Relaxed structures: P-3m1 Ti2O(10-10) on Pnma Ca2Si(100)

3 cells of Ti2O(10-10) on 1 of Ca2Si(100), with [0001] along [010]; the film is strained by +1.7% and −0.1% in the plane and −0.3% along its normal. The learned potential PET-MAD placed the film on the substrate, for up to three pairs of terminations. DFT then relaxed up to 6 Å on each side of the interface, with the rest of the substrate held and the rest of the film rigid, and the same atoms of each slab alone.

The interface (24 Ca, 15 O, 12 Si and 30 Ti atoms), relaxed in r2SCAN+rVV10:
81
Lattice="4.809 0 0 0 8.9982 0 0 0 48" pbc="T T F"
Ca 1.2 7.293 6.569
Ca 1.195 3.648 7.042
Si 3.605 5.552 7.685
Si 1.201 0.95 8.1
Ca 3.607 8.471 8.738
Ca 3.609 2.896 9.624
Ca 1.206 6.114 9.986
Ca 1.202 0.677 11.064
Si 3.607 8.062 11.724
Si 1.202 3.563 11.771
Ca 3.607 5.175 12.473
Ca 3.607 1.607 13.499
Ca 1.202 7.391 13.79
Ca 1.202 3.823 14.817
Si 3.607 5.436 15.518
Si 1.202 0.936 15.566
Ca 3.607 8.322 16.268
Ca 3.607 2.892 17.294
Ca 1.202 6.106 17.585
Ca 1.202 0.676 18.611
Si 3.607 8.062 19.313
Si 1.202 3.563 19.36
Ca 3.607 5.175 20.062
Ca 3.607 1.607 21.089
Ca 1.202 7.391 21.38
Ca 1.202 3.823 22.406
Si 3.607 5.436 23.108
Si 1.207 0.973 23.269
Ca 3.613 8.376 23.981
Ca 3.602 2.896 24.826
Ca 1.204 5.866 25.044
Ca 1.201 0.426 26.682
Si 1.215 3.832 27.2
Ca 3.613 5.887 27.643
Ca 3.616 2.513 28.066
Si 3.573 8.627 28.664
Ti 1.196 5.326 29.848
Ti 1.221 2.567 29.949
Ti 1.238 8.522 29.909
Ti 3.561 6.997 30.737
Ti 3.542 1.026 30.84
Ti 3.54 4.004 30.831
O 4.799 2.497 31.645
O 0.001 5.508 31.582
O 0.001 8.489 31.609
Ti 1.273 1.004 32.437
Ti 1.272 4.002 32.433
Ti 1.291 6.975 32.382
Ti 3.52 2.501 33.335
Ti 3.533 5.499 33.309
Ti 3.521 8.489 33.304
O 0 0.992 34.144
O 0.005 4.003 34.146
O 0.01 7 34.124
Ti 1.284 2.504 34.989
Ti 1.291 5.507 34.975
Ti 1.289 8.495 34.98
Ti 3.511 0.982 35.825
Ti 3.511 3.982 35.825
Ti 3.511 6.981 35.825
O 4.795 2.517 36.681
O 4.795 5.516 36.681
O 4.795 8.516 36.681
Ti 1.257 1.031 37.53
Ti 1.257 4.03 37.53
Ti 1.257 7.03 37.53
Ti 3.492 2.505 38.329
Ti 3.492 5.504 38.329
Ti 3.492 8.504 38.329
O 4.786 1.022 39.204
O 4.786 4.022 39.204
O 4.786 7.021 39.204
Ti 1.276 2.542 40.142
Ti 1.276 5.541 40.142
Ti 1.276 8.541 40.142
Ti 3.637 1.027 40.863
Ti 3.637 4.027 40.863
Ti 3.637 7.026 40.863
O 4.659 2.529 41.523
O 4.659 5.528 41.523
O 4.659 8.527 41.523

The strained slab of P-3m1 Ti2O(10-10) alone (15 O and 30 Ti atoms), relaxed in r2SCAN+rVV10:
45
Lattice="4.809 0 0 0 8.9982 0 0 0 25.6" pbc="T T F"
Ti 1.236 2.483 6.988
Ti 1.236 5.482 6.988
Ti 1.236 8.482 6.988
Ti 3.543 0.982 7.815
Ti 3.543 3.982 7.815
Ti 3.543 6.981 7.815
O 0.003 2.483 8.63
O 0.002 5.482 8.63
O 0.003 8.482 8.63
Ti 1.288 0.984 9.466
Ti 1.288 3.984 9.466
Ti 1.288 6.983 9.466
Ti 3.53 2.48 10.34
Ti 3.53 5.479 10.34
Ti 3.53 8.478 10.34
O 0.004 0.984 11.166
O 0.004 3.983 11.166
O 0.004 6.983 11.166
Ti 1.287 2.491 12.014
Ti 1.287 5.49 12.014
Ti 1.287 8.489 12.014
Ti 3.508 0.968 12.852
Ti 3.508 3.967 12.852
Ti 3.508 6.966 12.852
O 4.792 2.502 13.708
O 4.792 5.502 13.708
O 4.792 8.501 13.708
Ti 1.254 1.016 14.557
Ti 1.254 4.016 14.557
Ti 1.254 7.015 14.557
Ti 3.489 2.49 15.356
Ti 3.489 5.49 15.356
Ti 3.489 8.489 15.356
O 4.783 1.008 16.231
O 4.783 4.007 16.231
O 4.783 7.006 16.231
Ti 1.273 2.527 17.169
Ti 1.273 5.527 17.169
Ti 1.273 8.526 17.169
Ti 3.634 1.012 17.889
Ti 3.634 4.012 17.889
Ti 3.634 7.011 17.889
O 4.656 2.514 18.55
O 4.656 5.513 18.55
O 4.656 8.513 18.55

The interface (24 Ca, 15 O, 12 Si and 30 Ti atoms), relaxed in r2SCAN+rVV10:
81
Lattice="4.809 0 0 0 8.9982 0 0 0 48" pbc="T T F"
Ca 1.2 7.293 6.605
Ca 1.195 3.648 7.077
Si 3.605 5.552 7.721
Si 1.201 0.95 8.136
Ca 3.607 8.471 8.774
Ca 3.609 2.896 9.66
Ca 1.206 6.114 10.021
Ca 1.202 0.677 11.1
Si 1.202 3.563 11.806
Si 3.607 8.062 11.759
Ca 3.607 5.175 12.508
Ca 3.607 1.607 13.535
Ca 1.202 7.391 13.826
Ca 1.202 3.823 14.852
Si 1.202 0.936 15.601
Si 3.607 5.436 15.554
Ca 3.607 8.322 16.303
Ca 3.607 2.892 17.33
Ca 1.202 6.106 17.621
Ca 1.202 0.676 18.647
Si 3.607 8.062 19.349
Si 1.202 3.563 19.396
Ca 3.607 5.175 20.098
Ca 3.607 1.607 21.125
Ca 1.202 7.391 21.416
Ca 1.202 3.823 22.442
Si 1.175 0.965 23.14
Si 3.607 5.436 23.144
Ca 3.576 8.313 23.806
Ca 3.618 2.925 24.936
Ca 1.204 6.049 25.42
Ca 1.157 0.511 26.214
Si 3.515 7.901 26.681
Si 1.293 3.422 27.114
Ca 3.617 5.261 28.194
Ca 3.584 1.792 28.372
O 4.758 0.525 29.837
O 4.747 6.372 29.831
O 4.58 3.443 29.864
Ti 0.886 7.946 30.444
Ti 1.024 4.913 30.546
Ti 1.031 1.979 30.576
Ti 3.325 0.457 31.35
Ti 3.306 3.464 31.307
Ti 3.323 6.442 31.331
O 4.618 1.942 32.235
O 4.619 4.959 32.223
O 4.629 7.946 32.184
Ti 1.107 0.424 33.076
Ti 1.099 3.449 33.101
Ti 1.107 6.463 33.069
Ti 3.341 1.961 33.908
Ti 3.344 4.96 33.908
Ti 3.364 7.957 33.913
O 4.626 6.445 34.749
O 4.625 0.454 34.752
O 4.612 3.451 34.753
Ti 1.097 1.924 35.614
Ti 1.097 4.923 35.614
Ti 1.097 7.923 35.614
Ti 3.335 0.482 36.451
Ti 3.335 3.482 36.451
Ti 3.335 6.481 36.451
O 4.614 1.952 37.297
O 4.614 4.952 37.297
O 4.614 7.951 37.297
Ti 1.068 0.44 38.136
Ti 1.068 3.44 38.136
Ti 1.068 6.439 38.136
Ti 3.313 1.96 38.967
Ti 3.313 4.959 38.967
Ti 3.313 7.959 38.967
O 4.577 0.449 39.817
O 4.577 3.449 39.817
O 4.577 6.448 39.817
Ti 1.028 1.942 40.653
Ti 1.028 4.941 40.653
Ti 1.028 7.941 40.653
Ti 3.307 0.448 41.425
Ti 3.307 3.447 41.425
Ti 3.307 6.447 41.425

The strained slab of P-3m1 Ti2O(10-10) alone (15 O and 30 Ti atoms), relaxed in r2SCAN+rVV10:
45
Lattice="4.809 0 0 0 8.9982 0 0 0 25.6" pbc="T T F"
O 4.753 0.447 6.992
O 4.753 3.447 6.992
O 4.753 6.446 6.992
Ti 0.893 1.946 7.68
Ti 0.893 4.946 7.68
Ti 0.893 7.945 7.68
Ti 3.316 0.45 8.41
Ti 3.316 3.449 8.41
Ti 3.316 6.448 8.41
O 4.58 1.946 9.364
O 4.581 4.945 9.364
O 4.58 7.945 9.364
Ti 1.085 0.442 10.221
Ti 1.085 3.442 10.221
Ti 1.085 6.441 10.221
Ti 3.324 1.954 11.035
Ti 3.324 4.953 11.035
Ti 3.324 7.953 11.035
O 4.593 0.445 11.885
O 4.593 3.444 11.885
O 4.593 6.444 11.885
Ti 1.07 1.918 12.746
Ti 1.07 4.918 12.746
Ti 1.07 7.917 12.746
Ti 3.308 0.477 13.582
Ti 3.308 3.477 13.582
Ti 3.308 6.476 13.582
O 4.587 1.947 14.428
O 4.587 4.946 14.428
O 4.587 7.946 14.428
Ti 1.041 0.435 15.268
Ti 1.041 3.434 15.268
Ti 1.041 6.434 15.268
Ti 3.286 1.954 16.098
Ti 3.286 4.954 16.098
Ti 3.286 7.953 16.098
O 4.549 0.444 16.948
O 4.549 3.443 16.948
O 4.549 6.443 16.948
Ti 1.001 1.936 17.784
Ti 1.001 4.936 17.784
Ti 1.001 7.935 17.784
Ti 3.28 0.442 18.556
Ti 3.28 3.442 18.556
Ti 3.28 6.441 18.556
